Relaxed structures: amorphous Si0.7La0.3O1.13N0.48 on 4H-SiC

The learned potential PET-MAD made the insulator by melting and quenching. DFT then relaxed each cell, the stacks only partly.

A periodic stack with two interfaces, and hydrogen caps where the channel is cut (C120H24La12N22O53Si148), relaxed in r2SCAN:
379
Lattice="9.2284 5.328 0 -9.2284 5.328 0 0 0 46.233" pbc="T T T"
Si -3.113 5.333 0.021
Si -1.544 2.667 0.123
Si 1.508 2.661 0.104
Si -6.183 5.301 0.089
Si 4.593 8 0.104
C 4.605 4.407 0.526
C -0.017 1.754 0.645
C -1.548 4.464 0.601
C 7.661 4.457 0.559
C -3.096 7.101 0.633
C -0.014 7.1 0.562
C 3.058 7.079 0.591
C 1.488 9.756 0.563
C -4.632 4.434 0.692
C 1.522 4.443 0.696
C -6.175 7.089 0.655
C 6.13 7.109 0.71
Si -0.002 1.763 2.524
Si -4.615 4.438 2.548
Si 1.535 4.447 2.543
Si 4.616 4.429 2.487
Si 7.688 4.446 2.478
Si -1.538 4.452 2.513
Si -6.153 7.102 2.531
Si -3.079 7.105 2.511
Si 0.001 7.103 2.477
Si 3.068 7.097 2.501
Si 1.521 9.764 2.482
Si 6.149 7.101 2.556
C -1.538 0.888 3.142
C 1.538 0.888 3.142
C -6.152 3.552 3.142
C -3.076 3.552 3.142
C 0 3.552 3.142
C 3.076 3.552 3.142
C 6.152 3.552 3.142
C -4.614 6.216 3.142
C -1.538 6.216 3.142
C 1.538 6.216 3.142
C 4.614 6.216 3.142
C 0 8.88 3.142
Si -1.538 0.888 5.036
Si 1.538 0.888 5.036
Si -6.152 3.552 5.036
Si -3.076 3.552 5.036
Si 0 3.552 5.036
Si 3.076 3.552 5.036
Si 6.152 3.552 5.036
Si -4.614 6.216 5.036
Si -1.538 6.216 5.036
Si 1.538 6.216 5.036
Si 4.614 6.216 5.036
Si 0 8.88 5.036
C -3.076 1.776 5.666
C 0 1.776 5.666
C 3.076 1.776 5.666
C -7.69 4.44 5.666
C -4.614 4.44 5.666
C -1.538 4.44 5.666
C 1.538 4.44 5.666
C 4.614 4.44 5.666
C 7.69 4.44 5.666
C -3.076 7.104 5.666
C 0 7.104 5.666
C 3.076 7.104 5.666
Si -3.076 1.776 7.554
Si 0 1.776 7.554
Si 3.076 1.776 7.554
Si -7.69 4.44 7.554
Si -4.614 4.44 7.554
Si -1.538 4.44 7.554
Si 1.538 4.44 7.554
Si 4.614 4.44 7.554
Si 7.69 4.44 7.554
Si -3.076 7.104 7.554
Si 0 7.104 7.554
Si 3.076 7.104 7.554
C 0 0 8.178
C -4.614 2.664 8.178
C -1.538 2.664 8.178
C 1.538 2.664 8.178
C 4.614 2.664 8.178
C -6.152 5.328 8.178
C -3.076 5.328 8.178
C 0 5.328 8.178
C 3.076 5.328 8.178
C 6.152 5.328 8.178
C -1.538 7.992 8.178
C 1.538 7.992 8.178
Si 0 0 10.071
Si -4.614 2.664 10.071
Si -1.538 2.664 10.071
Si 1.538 2.664 10.071
Si 4.614 2.664 10.071
Si -6.152 5.328 10.071
Si -3.076 5.328 10.071
Si 0 5.328 10.071
Si 3.076 5.328 10.071
Si 6.152 5.328 10.071
Si -1.538 7.992 10.071
Si 1.538 7.992 10.071
C -3.076 1.776 10.702
C 0 1.776 10.702
C 3.076 1.776 10.702
C -7.69 4.44 10.702
C -4.614 4.44 10.702
C -1.538 4.44 10.702
C 1.538 4.44 10.702
C 4.614 4.44 10.702
C 7.69 4.44 10.702
C -3.076 7.104 10.702
C 0 7.104 10.702
C 3.076 7.104 10.702
H -3.076 1.776 11.772
H 0 1.776 11.772
H 3.076 1.776 11.772
H -7.69 4.44 11.772
H -4.614 4.44 11.772
H -1.538 4.44 11.772
H 1.538 4.44 11.772
H 4.614 4.44 11.772
H 7.69 4.44 11.772
H -3.076 7.104 11.772
H 0 7.104 11.772
H 3.076 7.104 11.772
H -3.076 1.776 15.632
H 0 1.776 15.632
H 3.076 1.776 15.632
H -7.69 4.44 15.632
H -4.614 4.44 15.632
H -1.538 4.44 15.632
H 1.538 4.44 15.632
H 4.614 4.44 15.632
H 7.69 4.44 15.632
H -3.076 7.104 15.632
H 0 7.104 15.632
H 3.076 7.104 15.632
C -3.076 1.776 16.702
C 0 1.776 16.702
C 3.076 1.776 16.702
C -7.69 4.44 16.702
C -4.614 4.44 16.702
C -1.538 4.44 16.702
C 1.538 4.44 16.702
C 4.614 4.44 16.702
C 7.69 4.44 16.702
C -3.076 7.104 16.702
C 0 7.104 16.702
C 3.076 7.104 16.702
Si 0 0 17.333
Si -4.614 2.664 17.333
Si -1.538 2.664 17.333
Si 1.538 2.664 17.333
Si 4.614 2.664 17.333
Si -6.152 5.328 17.333
Si -3.076 5.328 17.333
Si 0 5.328 17.333
Si 3.076 5.328 17.333
Si 6.152 5.328 17.333
Si -1.538 7.992 17.333
Si 1.538 7.992 17.333
C 0 0 19.227
C -4.614 2.664 19.227
C -1.538 2.664 19.227
C 1.538 2.664 19.227
C 4.614 2.664 19.227
C -6.152 5.328 19.227
C -3.076 5.328 19.227
C 0 5.328 19.227
C 3.076 5.328 19.227
C 6.152 5.328 19.227
C -1.538 7.992 19.227
C 1.538 7.992 19.227
Si -3.076 1.776 19.85
Si 0 1.776 19.85
Si 3.076 1.776 19.85
Si -7.69 4.44 19.85
Si -4.614 4.44 19.85
Si -1.538 4.44 19.85
Si 1.538 4.44 19.85
Si 4.614 4.44 19.85
Si 7.69 4.44 19.85
Si -3.076 7.104 19.85
Si 0 7.104 19.85
Si 3.076 7.104 19.85
C -3.076 1.776 21.738
C 0 1.776 21.738
C 3.076 1.776 21.738
C -7.69 4.44 21.738
C -4.614 4.44 21.738
C -1.538 4.44 21.738
C 1.538 4.44 21.738
C 4.614 4.44 21.738
C 7.69 4.44 21.738
C -3.076 7.104 21.738
C 0 7.104 21.738
C 3.076 7.104 21.738
Si -1.538 0.888 22.369
Si 1.538 0.888 22.369
Si -6.152 3.552 22.369
Si -3.076 3.552 22.369
Si 0 3.552 22.369
Si 3.076 3.552 22.369
Si 6.152 3.552 22.369
Si -4.614 6.216 22.369
Si -1.538 6.216 22.369
Si 1.538 6.216 22.369
Si 4.614 6.216 22.369
Si 0 8.88 22.369
C -1.538 0.888 24.262
C 1.538 0.888 24.262
C -6.152 3.552 24.262
C -3.076 3.552 24.262
C 0 3.552 24.262
C 3.076 3.552 24.262
C 6.152 3.552 24.262
C -4.614 6.216 24.262
C -1.538 6.216 24.262
C 1.538 6.216 24.262
C 4.614 6.216 24.262
C 0 8.88 24.262
Si -3.072 7.104 24.821
Si -3.075 1.776 24.874
Si -0.004 1.776 24.86
Si -7.681 4.445 24.904
Si -4.605 4.444 24.884
Si -1.526 4.438 24.904
Si 1.542 4.44 24.906
Si 4.61 4.449 24.911
Si 7.684 4.44 24.884
Si -6.149 7.099 24.907
Si 0.004 7.095 24.91
Si 3.083 7.094 24.937
C -3.071 7.099 26.63
C -3.063 1.784 26.737
C 0 1.769 26.707
C -1.492 4.438 26.82
C 1.563 4.421 26.784
C 7.674 4.444 26.772
C -7.646 4.453 26.813
C -4.559 4.461 26.765
C 4.617 4.457 26.822
C 0.03 7.084 26.819
C -6.132 7.097 26.869
C 3.107 7.094 26.867
Si -4.546 8.001 27.313
Si -1.54 7.987 27.346
Si -1.525 2.647 27.38
Si 1.501 2.648 27.351
Si -4.557 2.698 27.403
Si 9.217 5.321 27.387
Si -3.004 5.376 27.356
Si 6.148 5.362 27.407
Si 1.562 8.004 27.42
Si -6.067 5.296 27.456
Si 0.067 5.297 27.487
Si 3.067 5.283 27.597
O 1.253 2.485 29.009
O -2.79 5.761 28.961
O -4.193 7.928 28.951
O 1.527 8.109 29.025
N -1.517 2.436 29.127
N -4.234 2.889 29.104
O -5.762 5.193 29.117
O 0.238 5.223 29.122
N 9.015 5.443 29.054
O 6.07 5.616 29.057
N 2.935 5.085 29.288
Si -2.604 7.38 29.299
Si -0.067 1.672 29.697
Si -3.039 1.821 29.741
Si -5.006 4.074 30.134
Si 1.548 5.363 30.179
La 3.201 2.441 30.611
Si 1.621 8.223 30.646
O -2.301 7.908 30.75
O -3.858 4.701 31.15
N 3.191 8.538 31.132
O 0.691 9.478 31.138
N 1.016 6.745 31.165
N 0.131 1.532 31.343
O 6.178 6.887 31.336
La 7.482 4.661 31.533
O -1.161 5.193 31.738
N 1.537 4.432 31.808
O -6.556 5.916 31.759
Si -8.096 5.579 31.938
Si -2.74 5.222 32.257
Si 0.318 5.705 32.345
N 3.898 3.147 32.687
La 4.478 7.861 32.972
Si 2.808 4.358 33.097
N -3.144 6.59 33.127
La -0.491 2.75 33.436
O -2.667 3.962 33.354
O 6.326 4.089 33.406
N -8.836 5.326 33.408
O 3.602 5.718 33.524
Si -3.881 8.07 33.497
N 0.199 5.806 34
O 1.918 3.844 34.479
O -6.484 4.461 34.722
Si -8.118 4.714 34.758
O -1.7 1.545 35.005
O -4.163 8.072 35.144
La -2.177 5.78 35.209
Si 0.944 4.994 35.33
O 4.413 7.81 35.42
O 0.511 8.663 35.428
La 5.431 5.308 35.472
O 0.809 0.652 35.849
O -4.259 5.091 35.822
Si -5.387 3.895 35.941
O -0.373 4.162 35.886
La -5.957 6.865 36.132
Si -0.834 0.914 36.254
N 7.651 4.699 36.464
N 1.819 5.689 36.61
Si -0.555 8.744 36.628
O -1.326 7.297 36.985
N -6.147 4.334 37.36
N -0.931 1.628 37.745
O 3.683 2.778 37.826
O 5.148 5.043 37.782
O 0.112 8.738 38.179
Si 1.885 5.985 38.279
Si 4.122 4.094 38.606
Si -0.673 7.279 38.597
La -1.017 3.529 38.846
N 0.258 5.914 38.8
O 2.539 7.415 38.843
Si 2.81 9.002 38.815
La 7.35 5.18 38.998
O 2.822 4.912 39.099
N -1.742 7.698 39.794
O 5.055 3.641 39.922
O -4.175 6.275 39.908
O -2.487 1.849 40.068
O 0.495 2.9 40.222
N -6.258 4.433 40.271
Si -3.315 7.586 40.323
Si -5.499 5.854 40.825
O 2.889 1.963 40.948
Si 1.433 2.596 41.467
Si 6.4 6.571 41.53
O 4.858 6.025 41.612
O -3.251 7.757 41.949
N 7.553 5.387 42.004
O 0.751 1.443 42.399
N 1.839 3.996 42.366
N -5.014 5.481 42.402
O 0.637 9.442 42.362
La 4.316 4.093 42.477
La -0.981 7.796 42.523
O -2.959 2.495 42.589
La 2.937 8.795 42.732
Si -0.163 0.175 42.785
Si -4.7 6.019 43.918
Si 1.498 4.253 43.954
Si -3.06 2.02 44.107
O -0.149 0.107 44.474
O -4.725 7.613 44.522
O 1.637 7.946 44.503
O 2.873 5.056 44.573
O 0.229 5.157 44.551
O -3.335 5.407 44.618
O 6.001 5.747 44.571
O -1.65 7.992 44.58
O -1.706 2.621 44.737
O -4.466 2.687 44.668
O 1.468 2.813 44.727
O -6.001 5.288 44.688
Si 9.185 5.342 46.101
Si 1.527 7.976 46.108
Si 0.014 5.318 46.21
Si 3.038 5.289 46.227
Si 6.126 5.373 46.215
Si -4.641 7.918 46.2
Si -1.571 7.992 46.183

A periodic stack with two interfaces, and hydrogen caps where the channel is cut (C120H24La12N22O53Si148), relaxed in r2SCAN:
379
Lattice="9.2284 5.328 0 -9.2284 5.328 0 0 0 45.9808" pbc="T T T"
Si -4.572 2.674 0.041
Si -6.146 5.305 0.013
Si 4.577 2.647 0.076
Si -1.565 2.675 0.077
Si -3.095 5.327 0.074
Si -0.038 5.307 0.086
Si 3.06 5.308 0.059
Si 9.168 5.348 0.052
Si -1.567 7.973 0.071
C 3.067 7.122 0.53
C 1.511 9.74 0.518
C -0.001 1.803 0.63
C 1.513 4.41 0.598
C 7.638 4.435 0.579
C -6.182 7.075 0.645
C 0.016 7.107 0.602
C -4.628 4.439 0.672
C -1.56 4.438 0.719
C 4.582 4.418 0.669
C -3.108 7.101 0.672
C 6.153 7.079 0.651
Si 0.005 1.788 2.518
Si 3.065 1.772 2.521
Si -4.614 4.441 2.535
Si 1.533 4.425 2.509
Si 4.615 4.438 2.521
Si 7.673 4.441 2.49
Si -3.083 7.102 2.539
Si 0.015 7.112 2.498
Si 3.07 7.115 2.475
Si 6.152 7.093 2.514
Si 1.534 9.751 2.467
Si -1.544 4.439 2.556
C -1.538 0.888 3.142
C 1.538 0.888 3.142
C -6.152 3.552 3.142
C -3.076 3.552 3.142
C 0 3.552 3.142
C 3.076 3.552 3.142
C 6.152 3.552 3.142
C -4.614 6.216 3.142
C -1.538 6.216 3.142
C 1.538 6.216 3.142
C 4.614 6.216 3.142
C 0 8.88 3.142
Si -1.538 0.888 5.036
Si 1.538 0.888 5.036
Si -6.152 3.552 5.036
Si -3.076 3.552 5.036
Si 0 3.552 5.036
Si 3.076 3.552 5.036
Si 6.152 3.552 5.036
Si -4.614 6.216 5.036
Si -1.538 6.216 5.036
Si 1.538 6.216 5.036
Si 4.614 6.216 5.036
Si 0 8.88 5.036
C -3.076 1.776 5.666
C 0 1.776 5.666
C 3.076 1.776 5.666
C -7.69 4.44 5.666
C -4.614 4.44 5.666
C -1.538 4.44 5.666
C 1.538 4.44 5.666
C 4.614 4.44 5.666
C 7.69 4.44 5.666
C -3.076 7.104 5.666
C 0 7.104 5.666
C 3.076 7.104 5.666
Si -3.076 1.776 7.554
Si 0 1.776 7.554
Si 3.076 1.776 7.554
Si -7.69 4.44 7.554
Si -4.614 4.44 7.554
Si -1.538 4.44 7.554
Si 1.538 4.44 7.554
Si 4.614 4.44 7.554
Si 7.69 4.44 7.554
Si -3.076 7.104 7.554
Si 0 7.104 7.554
Si 3.076 7.104 7.554
C 0 0 8.178
C -4.614 2.664 8.178
C -1.538 2.664 8.178
C 1.538 2.664 8.178
C 4.614 2.664 8.178
C -6.152 5.328 8.178
C -3.076 5.328 8.178
C 0 5.328 8.178
C 3.076 5.328 8.178
C 6.152 5.328 8.178
C -1.538 7.992 8.178
C 1.538 7.992 8.178
Si 0 0 10.071
Si -4.614 2.664 10.071
Si -1.538 2.664 10.071
Si 1.538 2.664 10.071
Si 4.614 2.664 10.071
Si -6.152 5.328 10.071
Si -3.076 5.328 10.071
Si 0 5.328 10.071
Si 3.076 5.328 10.071
Si 6.152 5.328 10.071
Si -1.538 7.992 10.071
Si 1.538 7.992 10.071
C -3.076 1.776 10.702
C 0 1.776 10.702
C 3.076 1.776 10.702
C -7.69 4.44 10.702
C -4.614 4.44 10.702
C -1.538 4.44 10.702
C 1.538 4.44 10.702
C 4.614 4.44 10.702
C 7.69 4.44 10.702
C -3.076 7.104 10.702
C 0 7.104 10.702
C 3.076 7.104 10.702
H -3.076 1.776 11.772
H 0 1.776 11.772
H 3.076 1.776 11.772
H -7.69 4.44 11.772
H -4.614 4.44 11.772
H -1.538 4.44 11.772
H 1.538 4.44 11.772
H 4.614 4.44 11.772
H 7.69 4.44 11.772
H -3.076 7.104 11.772
H 0 7.104 11.772
H 3.076 7.104 11.772
H -3.076 1.776 15.632
H 0 1.776 15.632
H 3.076 1.776 15.632
H -7.69 4.44 15.632
H -4.614 4.44 15.632
H -1.538 4.44 15.632
H 1.538 4.44 15.632
H 4.614 4.44 15.632
H 7.69 4.44 15.632
H -3.076 7.104 15.632
H 0 7.104 15.632
H 3.076 7.104 15.632
C -3.076 1.776 16.702
C 0 1.776 16.702
C 3.076 1.776 16.702
C -7.69 4.44 16.702
C -4.614 4.44 16.702
C -1.538 4.44 16.702
C 1.538 4.44 16.702
C 4.614 4.44 16.702
C 7.69 4.44 16.702
C -3.076 7.104 16.702
C 0 7.104 16.702
C 3.076 7.104 16.702
Si 0 0 17.333
Si -4.614 2.664 17.333
Si -1.538 2.664 17.333
Si 1.538 2.664 17.333
Si 4.614 2.664 17.333
Si -6.152 5.328 17.333
Si -3.076 5.328 17.333
Si 0 5.328 17.333
Si 3.076 5.328 17.333
Si 6.152 5.328 17.333
Si -1.538 7.992 17.333
Si 1.538 7.992 17.333
C 0 0 19.227
C -4.614 2.664 19.227
C -1.538 2.664 19.227
C 1.538 2.664 19.227
C 4.614 2.664 19.227
C -6.152 5.328 19.227
C -3.076 5.328 19.227
C 0 5.328 19.227
C 3.076 5.328 19.227
C 6.152 5.328 19.227
C -1.538 7.992 19.227
C 1.538 7.992 19.227
Si -3.076 1.776 19.85
Si 0 1.776 19.85
Si 3.076 1.776 19.85
Si -7.69 4.44 19.85
Si -4.614 4.44 19.85
Si -1.538 4.44 19.85
Si 1.538 4.44 19.85
Si 4.614 4.44 19.85
Si 7.69 4.44 19.85
Si -3.076 7.104 19.85
Si 0 7.104 19.85
Si 3.076 7.104 19.85
C -3.076 1.776 21.738
C 0 1.776 21.738
C 3.076 1.776 21.738
C -7.69 4.44 21.738
C -4.614 4.44 21.738
C -1.538 4.44 21.738
C 1.538 4.44 21.738
C 4.614 4.44 21.738
C 7.69 4.44 21.738
C -3.076 7.104 21.738
C 0 7.104 21.738
C 3.076 7.104 21.738
Si -1.538 0.888 22.369
Si 1.538 0.888 22.369
Si -6.152 3.552 22.369
Si -3.076 3.552 22.369
Si 0 3.552 22.369
Si 3.076 3.552 22.369
Si 6.152 3.552 22.369
Si -4.614 6.216 22.369
Si -1.538 6.216 22.369
Si 1.538 6.216 22.369
Si 4.614 6.216 22.369
Si 0 8.88 22.369
C -1.538 0.888 24.262
C 1.538 0.888 24.262
C -6.152 3.552 24.262
C -3.076 3.552 24.262
C 0 3.552 24.262
C 3.076 3.552 24.262
C 6.152 3.552 24.262
C -4.614 6.216 24.262
C -1.538 6.216 24.262
C 1.538 6.216 24.262
C 4.614 6.216 24.262
C 0 8.88 24.262
Si 1.535 4.436 24.842
Si -3.076 1.776 24.869
Si 0 1.777 24.874
Si -4.609 4.445 24.937
Si -1.549 4.447 24.898
Si 4.623 4.441 24.876
Si -6.15 7.096 24.863
Si -3.074 7.106 24.893
Si 0.011 7.11 24.878
Si 3.084 7.107 24.894
Si -1.531 9.766 24.912
Si 1.535 9.758 24.905
C -3.063 1.776 26.712
C 1.547 4.432 26.706
C -6.144 7.092 26.712
C 0.049 7.108 26.732
C 0.003 1.789 26.75
C 4.64 4.439 26.79
C -1.553 4.459 26.805
C -3.057 7.132 26.777
C 3.116 7.105 26.809
C 1.539 9.748 26.805
C -4.604 4.454 26.914
C -1.513 9.762 26.853
Si 3.087 5.309 27.247
Si 1.549 2.66 27.323
Si 0.016 5.325 27.317
Si 0.022 0.027 27.412
Si -1.541 2.666 27.362
Si -6.183 5.342 27.425
Si 6.182 5.357 27.411
Si -4.617 7.973 27.361
Si -1.469 7.963 27.419
Si -4.552 2.643 27.469
Si -3.059 5.4 27.514
Si 1.574 7.98 27.488
O 0.187 0.249 29.045
O -1.689 2.564 28.98
O 2.858 5.059 28.981
N 0.078 5.386 29.045
O 6.218 5.569 29.038
O -1.274 7.728 29.029
O -4.309 2.489 29.097
N 1.673 2.611 29.062
N 4.43 2.656 29.098
O -6.435 5.472 29.054
N -2.903 5.768 29.233
N 1.761 7.678 29.19
Si 1.542 6.035 29.643
Si 1.518 0.988 29.69
Si -2.939 1.767 29.711
Si 3.028 3.448 29.675
Si -1.291 6.21 29.751
Si -3.886 6.934 30.136
Si 1.599 8.043 30.96
O -3.031 8.054 30.981
O 2.973 3.832 31.226
O 0.194 8.717 31.186
O 1.361 1.08 31.261
O -2.623 1.708 31.253
O -1.104 5.926 31.311
O -4.692 6.114 31.267
N 1.752 6.28 31.276
O 2.712 8.818 31.843
La 8.513 5.265 32.069
Si 2.817 5.274 32.186
O 4.188 6.016 32.347
Si -3.032 8.348 32.588
Si -4.304 5.992 32.918
Si -1.402 6.005 32.928
O 6.462 4.539 33.06
O -2.861 5.207 33.07
La 2.348 2.047 33.246
O -1.692 7.584 33.165
Si -6.708 4.13 33.373
La 5.582 7.343 33.415
N -4.3 7.634 33.437
O 2.284 4.544 33.511
N -5.599 5.327 33.646
N -8.235 4.766 33.789
O -1.303 1.667 33.888
O -0.35 5.47 33.977
O 3.042 8.172 34.312
O 0.949 2.579 35.014
Si -0.556 1.953 35.313
La 6.039 3.777 35.436
Si 0.43 9.811 35.39
La 1.21 4.785 35.499
O 5.274 6.084 35.456
O -0.826 8.744 35.459
O -0.251 0.522 36.03
Si 2.936 8.316 35.964
O -1.315 3.012 36.273
O 3.572 4.274 36.271
O 2.769 6.702 36.353
N 1.632 9.233 36.466
O -4.902 3.505 36.632
Si 4.124 5.765 36.602
La -0.499 7.582 37.496
O 6.812 4.01 37.639
La -3 2.961 37.937
N 4.825 5.961 38.12
O -2.213 6.494 38.207
La -6.162 4.997 38.389
Si 6.253 5.168 38.641
O 1.314 6.154 38.937
O 7.323 6.379 38.926
O 2.857 8.283 39.3
N 3.808 2.39 39.429
O 0.232 8.572 39.424
N -4.02 4.56 39.659
Si 1.505 7.551 39.756
La 3.447 4.784 39.924
O -7.552 6.054 39.973
O 5.944 4.423 40.071
La -3.215 7.141 40.06
Si 2.619 1.941 40.52
La 8.695 5.253 40.649
O 1.719 3.284 40.887
Si -4.137 3.934 41.17
N 1.507 7.269 41.451
N -2.79 3.595 42.069
N -5.633 3.835 42.069
N -5.773 6.757 42.065
O -0.668 8.971 42.134
O -0.348 1.768 42.229
La -0.057 4.051 42.187
N -1.029 6.35 42.228
O 3.891 6.538 42.409
O 3.847 4.006 42.464
Si 0.15 7.651 42.477
O -7.842 5.302 42.594
Si 2.724 7.703 42.584
Si -6.234 5.251 42.768
Si 3.325 2.646 43.276
Si 0.589 1.164 43.382
Si 4.328 5.313 43.44
Si -3.01 3.577 43.727
Si -1.61 6.191 43.784
N 1.502 7.827 43.889
N 1.659 2.447 44.065
N 5.765 5.358 44.202
N -2.944 5.242 44.306
O -0.221 0.294 44.447
O -4.342 2.893 44.401
O -1.674 2.85 44.408
O 2.992 5.207 44.417
O -5.993 5.293 44.368
O -0.254 5.336 44.425
O -1.624 7.683 44.44
O -4.781 7.866 44.429
Si 1.518 7.956 45.708
Si 6.059 5.32 45.837
Si 1.549 2.63 45.908
